Relaxed point defects in Hf2Lu2N3 (R-3m)

Each is one defect in a periodic cell, named by the atoms that it adds and removes. Nearby atoms may have rearranged, and its site needn't be the most stable one. Unless it was free, the lattice is the bulk crystal's, which may come from another functional.

O in place of one N atom (Hf18Lu18N26O), relaxed in r2SCAN:
63
Lattice="4.9265 8.533 0 -9.8531 0 0 -16.4218 -7.5849 10.6188" pbc="T T T"
N -6.584 0 0.001
N -3.269 0 -0.001
O 0 0 0
N -1.634 2.831 -0.001
N 1.634 2.83 0
N -3.292 5.702 0.001
N -0.001 5.689 0.001
N 3.293 5.703 0
Lu -4.928 0.95 1.36
Lu -8.186 0.963 1.387
Lu -1.668 0.963 1.387
Lu -6.568 3.792 1.362
Lu -3.286 3.792 1.36
Lu 0 3.792 1.359
Lu -4.927 6.607 1.387
Lu -1.643 6.637 1.358
Lu 1.642 6.637 1.359
N -11.487 -0.943 2.767
N -8.221 -0.942 2.765
N -4.926 -0.948 2.78
N -9.854 1.886 2.767
N -6.577 1.893 2.762
N -3.277 1.892 2.765
N -8.211 4.741 2.778
N -4.927 4.749 2.762
N -1.642 4.74 2.78
Hf -14.782 -2.843 4.029
Hf -11.502 -2.849 4.037
Hf -8.206 -2.848 4.038
Hf -13.147 -0.002 4.033
Hf -9.854 0 4.023
Hf -6.564 -0.002 4.038
Hf -4.929 2.846 4.036
Hf -11.498 2.854 4.033
Hf -8.21 2.853 4.037
Hf -16.419 -1.898 6.582
Hf -13.138 -1.905 6.582
Hf -9.85 -1.906 6.586
Hf -11.495 0.948 6.595
Hf -14.785 0.95 6.581
Hf -8.201 0.95 6.586
Hf -13.142 3.796 6.581
Hf -9.846 3.797 6.582
Hf -6.567 3.791 6.59
N -19.706 -3.792 7.839
N -13.137 -3.793 7.841
N -16.422 1.896 7.839
N -16.421 -3.801 7.857
N -18.071 -0.944 7.854
N -14.771 -0.944 7.857
N -11.495 -0.938 7.852
N -13.127 1.89 7.854
N -9.861 1.891 7.852
Lu -16.421 -5.659 9.232
Lu -19.681 -0.015 9.232
Lu -13.163 -0.015 9.232
Lu -22.991 -5.689 9.26
Lu -19.705 -5.689 9.261
Lu -21.349 -2.844 9.26
Lu -18.062 -2.844 9.259
Lu -14.78 -2.844 9.257
Lu -16.421 -0.002 9.259
N -21.348 -4.741 10.618
